Relaxed surfaces of ScSnRhMg (F-43m)

Miller indices refer to the conventional cell with roughly a = 6.6 Å. A slab's termination, or an adsorbate's site, needn't be the most stable one. Unless it was free, the lattice is the bulk crystal's, which may come from another functional.

A (100) slab (10 Mg, 10 Rh, 10 Sc and 10 Sn atoms), relaxed in r2SCAN:
40
Lattice="6.5724 0 0 0 6.5724 0 0 0 31.3311" pbc="T T F"
Sn 2.95 2.84 7.653
Mg 0.746 0.528 7.779
Sc 6.49 3.643 7.851
Mg 3.88 6.181 7.897
Rh 5.134 1.749 9.047
Rh 1.783 4.898 9.161
Sc 3.66 3.479 10.497
Sc 6.529 6.399 10.551
Sn 3.28 0.179 10.67
Sn 0.3 3.117 10.718
Mg 5.048 1.643 12.317
Mg 1.817 4.921 12.266
Rh 5.078 4.907 12.378
Rh 1.786 1.629 12.479
Sc 0.148 3.282 13.991
Sn 3.424 3.28 14.01
Sn 0.15 6.559 13.983
Sc 3.431 6.553 14.007
Mg 1.773 1.63 15.649
Rh 5.079 1.63 15.649
Rh 1.779 4.916 15.649
Mg 5.09 4.916 15.649
Sn 0.15 3.274 17.314
Sc 3.431 3.28 17.29
Sc 0.148 6.551 17.307
Sn 3.425 6.553 17.288
Rh 1.786 1.632 18.818
Rh 5.079 4.925 18.919
Mg 5.048 1.617 18.98
Mg 1.817 4.912 19.031
Sn 0.3 0.143 20.58
Sn 3.28 3.081 20.628
Sc 6.53 3.433 20.746
Sc 3.661 6.354 20.801
Rh 1.784 4.934 22.137
Rh 5.135 1.511 22.251
Mg 3.882 3.652 23.401
Sc 6.492 6.191 23.447
Mg 0.747 2.733 23.519
Sn 2.951 0.42 23.645

A (100) slab (10 Mg, 10 Rh, 10 Sc and 10 Sn atoms), relaxed in r2SCAN with the first 16 atoms held:
40
Lattice="4.6474 0 0 0 9.2948 0 0 0 29.6879" pbc="T T F"
Mg 2.324 0 12.379
Rh 0 2.324 12.379
Mg 2.324 4.647 12.379
Rh 0 6.971 12.379
Sn 0 0 14.022
Sc 2.324 2.324 14.022
Sn 0 4.647 14.022
Sc 2.324 6.971 14.022
Rh 2.324 0 15.666
Mg 0 2.324 15.666
Rh 2.324 4.647 15.666
Mg 0 6.971 15.666
Sc 0 0 17.309
Sn 2.324 2.324 17.309
Sc 0 4.647 17.309
Sn 2.324 6.971 17.309
Sn 0 9.288 7.349
Sc 2.324 2.306 7.368
Sn 0 4.638 7.356
Sc 2.324 6.965 7.368
Rh 2.324 0.001 9.144
Mg 0 2.317 9.074
Rh 2.324 4.651 9.143
Mg 0 6.966 9.072
Sn 2.324 2.323 10.739
Sc 0 4.645 10.736
Sn 2.324 6.972 10.736
Sc 0 9.291 10.735
Rh 0 6.985 18.829
Rh 0 2.36 18.933
Mg 2.324 4.552 18.983
Mg 2.324 0.116 19.058
Sn 0 4.679 20.519
Sc 2.324 6.976 20.538
Sn 0 0.159 20.684
Sc 2.324 2.396 20.96
Rh 2.324 8.984 21.893
Rh 2.324 4.818 21.995
Mg 0 7.28 22.697
Mg 0 4.286 23.343

A (100) slab (10 Mg, 10 Rh, 10 Sc and 10 Sn atoms), relaxed in r2SCAN with the first 16 atoms held:
40
Lattice="4.6474 0 0 0 9.2948 0 0 0 29.6879" pbc="T T F"
Mg 2.324 0 12.379
Rh 0 2.324 12.379
Mg 2.324 4.647 12.379
Rh 0 6.971 12.379
Sn 0 0 14.022
Sc 2.324 2.324 14.022
Sn 0 4.647 14.022
Sc 2.324 6.971 14.022
Rh 2.324 0 15.666
Mg 0 2.324 15.666
Rh 2.324 4.647 15.666
Mg 0 6.971 15.666
Sc 0 0 17.309
Sn 2.324 2.324 17.309
Sc 0 4.647 17.309
Sn 2.324 6.971 17.309
Sn 0 4.643 7.349
Sn 0 9.289 7.35
Sc 2.324 2.317 7.364
Sc 2.324 6.963 7.367
Rh 2.324 0.001 9.142
Mg 0 2.32 9.068
Rh 2.324 4.65 9.142
Mg 0 6.968 9.069
Sn 2.324 2.324 10.737
Sc 0 4.646 10.732
Sn 2.324 6.971 10.737
Sc 0 9.293 10.733
Rh 0 6.995 18.827
Rh 0 2.344 18.95
Mg 2.324 4.515 19.005
Mg 2.324 0.133 19.065
Sn 0 4.7 20.53
Sc 2.324 6.967 20.508
Sn 0 0.102 20.686
Sc 2.324 2.375 21.028
Rh 2.324 8.958 21.904
Rh 2.324 4.786 22.01
Mg 0 7.111 22.659
Mg 0 4.072 23.327

A (310) slab (10 Mg, 10 Rh, 10 Sc and 10 Sn atoms), relaxed in r2SCAN:
40
Lattice="6.5724 0 0 0 10.3919 0 0 0 24.2527" pbc="T T F"
Mg 2.768 8.08 6.75
Mg 5.835 8.784 7.213
Sn 6.523 1.202 7.296
Sc 3.491 1.115 7.677
Rh 4.665 6.37 7.844
Sc 6.28 4.161 8.039
Sn 3.04 4.255 8.357
Rh 1.564 9.544 8.563
Sn 0.102 7.219 9.464
Mg 1.335 2.23 9.578
Rh 4.856 2.282 9.562
Sc 3.342 7.451 9.55
Sc 6.251 10.29 10.249
Mg 4.947 5.059 10.372
Sn 3.221 0.1 10.493
Rh 1.38 5.042 10.556
Sc 3.149 3.11 11.648
Mg 1.562 8.522 11.617
Rh 4.765 8.412 11.748
Sn 6.435 3.121 11.842
Sn 3.148 6.231 12.411
Rh 1.479 0.941 12.505
Mg 4.848 0.83 12.636
Sc 6.435 6.243 12.605
Rh 4.666 4.311 13.697
Sn 6.507 9.253 13.76
Mg 1.661 4.294 13.88
Sc 2.964 9.455 14.004
Sc 0.056 1.902 14.703
Rh 1.57 7.07 14.691
Mg 4.622 7.123 14.675
Sn 3.388 2.134 14.788
Rh 4.85 10.2 15.689
Sn 6.326 5.098 15.896
Sc 2.994 5.192 16.214
Rh 1.378 2.983 16.408
Sc 0.205 8.238 16.576
Mg 2.549 0.568 17.04
Sn 3.237 8.15 16.957
Mg 6.054 1.272 17.503

A (311) slab (14 Mg, 14 Rh, 14 Sc and 14 Sn atoms), relaxed in r2SCAN with the first 22 atoms held:
56
Lattice="8.0495 0 0 2.6832 8.8991 0 0 0 28.7716" pbc="T T F"
Rh 6.708 2.832 11.909
Rh 8.05 7.281 11.909
Sn 4.025 3.641 12.404
Sn 5.366 8.09 12.404
Mg 0 0 12.9
Mg 1.342 4.45 12.9
Sc 5.366 0.809 13.395
Sc 6.708 5.259 13.395
Rh 2.683 1.618 13.89
Rh 4.025 6.068 13.89
Sn 8.05 2.427 14.386
Sn 9.391 6.877 14.386
Mg 5.366 3.236 14.881
Mg 6.708 7.686 14.881
Sc 2.683 4.045 15.377
Sc 4.025 8.495 15.377
Rh 6.708 0.405 15.872
Rh 8.05 4.854 15.872
Sn 4.025 1.214 16.367
Sn 5.366 5.663 16.367
Mg 1.342 2.023 16.863
Mg 2.683 6.472 16.863
Mg 7.889 2.802 7.904
Sc 2.71 8.653 7.917
Mg 9.422 5.353 8.002
Rh 6.649 5.251 8.235
Rh 5.387 0.98 8.269
Sn 2.612 1.576 8.292
Sn 4.108 6.096 8.273
Sc 6.927 7.638 9.145
Sc 5.204 3.285 9.224
Rh 2.688 4.003 10.049
Rh 4.098 8.449 10.016
Sn 6.732 0.449 10.455
Sn 8.013 4.801 10.467
Mg 3.981 1.17 10.808
Mg 5.329 5.742 10.826
Sc 2.52 6.501 11.142
Sc 1.245 2.061 11.218
Sc 6.596 2.591 17.534
Sc 8.09 7.608 17.531
Rh 4.005 3.671 17.734
Rh 5.333 8.07 17.733
Sn 1.412 4.409 18.387
Sn 2.749 8.877 18.371
Mg 6.763 5.314 18.605
Sc 3.026 1.469 19.227
Sc 4.003 6.085 19.468
Rh 9.426 6.763 19.762
Rh 8.398 2.384 19.913
Sn 5.374 3.338 20.3
Sn 6.572 7.627 20.376
Mg 6.209 0.543 20.515
Mg 1.101 0.032 21.141
Mg 2.541 3.742 21.116
Sc 7.854 4.881 21.143

A (311) slab (14 Mg, 14 Rh, 14 Sc and 14 Sn atoms), relaxed in r2SCAN with the first 22 atoms held:
56
Lattice="8.0495 0 0 2.6832 8.8991 0 0 0 28.7716" pbc="T T F"
Rh 6.708 2.832 11.909
Rh 8.05 7.281 11.909
Sn 4.025 3.641 12.404
Sn 5.366 8.09 12.404
Mg 0 0 12.9
Mg 1.342 4.45 12.9
Sc 5.366 0.809 13.395
Sc 6.708 5.259 13.395
Rh 2.683 1.618 13.89
Rh 4.025 6.068 13.89
Sn 8.05 2.427 14.386
Sn 9.391 6.877 14.386
Mg 5.366 3.236 14.881
Mg 6.708 7.686 14.881
Sc 2.683 4.045 15.377
Sc 4.025 8.495 15.377
Rh 6.708 0.405 15.872
Rh 8.05 4.854 15.872
Sn 4.025 1.214 16.367
Sn 5.366 5.663 16.367
Mg 1.342 2.023 16.863
Mg 2.683 6.472 16.863
Sc 2.718 8.661 7.904
Mg 9.397 5.432 8
Mg 7.981 2.818 8.087
Rh 5.383 0.965 8.282
Sn 2.63 1.56 8.296
Rh 6.639 5.248 8.257
Sn 4.097 6.095 8.288
Sc 6.928 7.64 9.144
Sc 5.198 3.282 9.223
Rh 2.667 4.001 10.027
Rh 4.097 8.445 10.014
Sn 6.749 0.44 10.451
Sn 8.022 4.81 10.481
Mg 3.994 1.161 10.813
Mg 5.34 5.74 10.827
Sc 1.26 2.054 11.237
Sc 2.535 6.496 11.16
Sc 6.597 2.591 17.535
Sc 8.086 7.606 17.532
Rh 4.006 3.672 17.732
Rh 5.33 8.07 17.735
Sn 1.416 4.41 18.388
Sn 2.749 8.878 18.37
Mg 6.765 5.312 18.606
Sc 3.027 1.474 19.221
Sc 4 6.083 19.468
Rh 9.419 6.769 19.755
Rh 8.386 2.392 19.913
Sn 5.371 3.34 20.3
Sn 6.57 7.627 20.374
Mg 6.207 0.547 20.513
Mg 1.103 0.042 21.142
Mg 2.536 3.733 21.13
Sc 7.852 4.882 21.147

A (110) slab (7 Mg, 7 Rh, 7 Sc and 7 Sn atoms), relaxed in r2SCAN:
28
Lattice="4.6474 0 0 0 6.5724 0 0 0 28.8422" pbc="T T F"
Mg 2.324 4.473 6.371
Sn 0 3.271 7.396
Sc 0 6.495 7.521
Rh 2.324 1.746 7.744
Sc 2.324 3.445 9.603
Sn 2.324 6.55 9.722
Mg 0 1.701 9.769
Rh 0 5.016 9.852
Sc 0 0.04 12.101
Rh 2.324 1.669 12.109
Sn 0 3.305 12.103
Mg 2.324 4.942 12.056
Sn 2.324 0.016 14.421
Mg 0 1.672 14.421
Sc 2.324 3.322 14.421
Rh 0 4.958 14.421
Sc 0 0.04 16.741
Rh 2.324 1.669 16.733
Sn 0 3.305 16.739
Mg 2.324 4.942 16.786
Rh 0 5.016 18.99
Mg 0 1.701 19.073
Sn 2.324 6.55 19.12
Sc 2.324 3.445 19.239
Rh 2.324 1.746 21.098
Sc 0 6.495 21.321
Sn 0 3.271 21.446
Mg 2.324 4.473 22.471

A (111) slab (12 Mg, 12 Rh, 12 Sc and 12 Sn atoms), relaxed in r2SCAN with the first 18 atoms held:
48
Lattice="8.0495 0 0 4.0248 6.9711 0 0 0 29.1297" pbc="T T F"
Sn 5.366 0 12.193
Sn 1.342 2.324 12.193
Sn 5.366 4.647 12.193
Rh 0 0 13.142
Rh 4.025 2.324 13.142
Rh 8.05 4.647 13.142
Sc 2.683 0 14.091
Sc 6.708 2.324 14.091
Sc 2.683 4.647 14.091
Mg 5.366 0 15.039
Mg 1.342 2.324 15.039
Mg 5.366 4.647 15.039
Sn 0 0 15.988
Sn 4.025 2.324 15.988
Sn 8.05 4.647 15.988
Rh 2.683 0 16.936
Rh 6.708 2.324 16.936
Rh 2.683 4.647 16.936
Mg 0.004 0 7.311
Mg 4.023 2.327 7.311
Mg 8.048 4.644 7.311
Sn 2.685 0 8.356
Sn 6.707 2.322 8.356
Sn 10.732 4.649 8.353
Rh 1.343 2.325 9.473
Rh 5.364 4.647 9.473
Rh 9.392 6.969 9.477
Sc 0.001 0 10.251
Sc 4.025 2.324 10.251
Sc 8.049 4.647 10.251
Mg 2.683 0 11.203
Mg 6.708 2.324 11.203
Mg 2.683 4.648 11.2
Sc 5.16 0.357 17.968
Sc 1.135 1.966 17.968
Sc 5.779 4.647 17.968
Mg 3.541 3.162 19.02
Mg 9.018 4.647 19.021
Mg 3.541 6.132 19.021
Sn 2.683 0 19.823
Sn 6.708 2.324 19.823
Rh 1.404 2.432 20.676
Rh 5.242 4.647 20.676
Rh 9.453 6.863 20.676
Sc 0.181 0.313 21.612
Sc 4.206 2.011 21.612
Sc 7.688 4.647 21.612
Sn 2.683 4.648 21.737
